Relaxed surfaces of CdZn3Te4 (P-43m)

Miller indices refer to the conventional cell with roughly a = 6.3 Å. A slab's termination, or an adsorbate's site, needn't be the most stable one. Unless it was free, the lattice is the bulk crystal's, which may come from another functional.

A (320) slab (6 Cd, 24 Te and 18 Zn atoms), relaxed in r2SCAN+rVV10 with the first 20 atoms held:
48
Lattice="6.1919 0 0 0 22.3252 0 0 0 26.4013" pbc="T T F"
Te 4.583 18.377 11.037
Zn 3.096 9.445 11.483
Cd 0 20.608 11.483
Te 4.583 0.513 11.929
Te 1.608 11.575 11.996
Zn 0 2.576 12.342
Zn 3.096 13.739 12.342
Te 1.608 15.902 12.687
Te 4.583 4.639 12.755
Cd 0 6.869 13.201
Zn 3.096 18.032 13.201
Te 4.583 9.1 13.647
Te 1.608 20.162 13.714
Zn 3.096 0 14.059
Zn 0 11.163 14.059
Te 1.608 2.163 14.405
Te 4.583 13.225 14.472
Zn 3.096 4.293 14.918
Cd 0 15.456 14.918
Te 4.583 17.686 15.364
Te 4.36 1.248 7.457
Te 4.366 5.766 8.331
Zn 6.184 22.189 8.352
Cd 5.686 3.416 8.589
Te 4.356 9.8 9.18
Te 1.801 20.823 9.275
Zn 5.699 7.646 9.491
Zn 3.053 0.767 9.77
Te 4.353 14.287 10.075
Te 1.618 2.965 10.275
Cd 5.692 11.918 10.274
Zn 3.137 5.159 10.583
Te 1.596 7.306 10.96
Zn 5.725 16.125 11.191
Zn 2.579 8.685 15.255
Te 1.531 6.361 15.522
Zn 0.044 19.715 15.815
Zn 2.577 12.911 16.077
Te 4.607 21.816 16.164
Te 1.311 10.679 16.306
Cd 6.162 1.813 16.676
Zn 2.611 17.183 16.942
Te 4.689 4.177 17.078
Te 1.486 14.907 17.286
Zn 2.596 21.329 17.72
Zn 3.086 2.59 18.032
Te 1.325 19.144 18.048
Te 1.484 0.991 18.995

A (310) slab (9 Cd, 36 Te and 27 Zn atoms), relaxed in r2SCAN+rVV10 with the first 24 atoms held:
72
Lattice="6.1919 0 0 0 19.5805 0 0 0 34.9395" pbc="T T F"
Te 1.608 18.64 14.946
Cd 0 3.916 15.022
Zn 0 13.706 15.022
Te 1.608 8.773 15.099
Zn 3.096 0.979 16.001
Te 4.583 5.951 16.039
Zn 3.096 10.769 16.001
Te 4.583 15.588 15.963
Te 1.608 12.766 16.904
Zn 0 7.832 16.98
Cd 0 17.622 16.98
Te 1.608 2.899 17.057
Te 4.583 9.714 17.921
Te 4.583 0.076 17.998
Zn 3.096 4.895 17.959
Zn 3.096 14.685 17.959
Zn 0 1.958 18.938
Te 1.608 6.891 18.862
Cd 0 11.748 18.938
Te 1.608 16.605 19.015
Te 4.583 3.84 19.879
Zn 3.096 8.811 19.917
Zn 3.096 18.601 19.917
Te 4.583 13.783 19.956
Te 4.304 0.028 8.015
Zn 6.125 18.044 8.513
Te 1.758 16.498 9.028
Cd 5.664 1.811 9.671
Te 4.38 4.164 10.025
Te 4.355 13.712 9.974
Zn 3.029 18.539 10.152
Zn 6.19 12.163 10.474
Te 1.841 10.638 10.984
Cd 6.155 15.596 11.066
Te 1.592 0.948 11.192
Zn 5.742 5.654 11.644
Te 4.443 7.835 11.909
Zn 3.103 3.015 12.018
Zn 3.105 12.69 12.128
Te 4.597 17.696 12.119
Te 1.631 4.974 13.011
Cd 0.041 9.679 12.974
Zn 6.175 0.012 13.102
Te 1.593 14.641 13.137
Te 4.55 1.904 13.976
Zn 3.187 6.96 14.017
Zn 3.087 16.631 14.04
Te 4.644 11.782 14.08
Te 1.631 1.03 20.843
Zn 6.186 15.673 20.901
Cd 0.141 5.726 20.974
Te 1.575 10.692 20.996
Te 4.618 7.848 21.838
Zn 3.068 12.707 21.817
Te 4.591 17.568 21.837
Zn 3.136 3.005 21.917
Te 1.58 14.669 22.789
Cd 0.008 0.044 22.91
Zn 6.187 9.681 22.896
Te 1.577 4.734 23.134
Zn 2.662 7.038 23.317
Te 4.571 11.648 23.74
Zn 3.068 16.637 23.792
Te 4.75 2.253 23.927
Zn 3.093 0.538 24.476
Te 1.323 8.599 24.894
Cd 6.12 13.73 24.866
Te 1.464 18.367 25.025
Zn 2.57 10.803 25.14
Te 4.66 15.929 25.86
Zn 3.039 14.172 26.379
Te 1.455 12.371 26.909
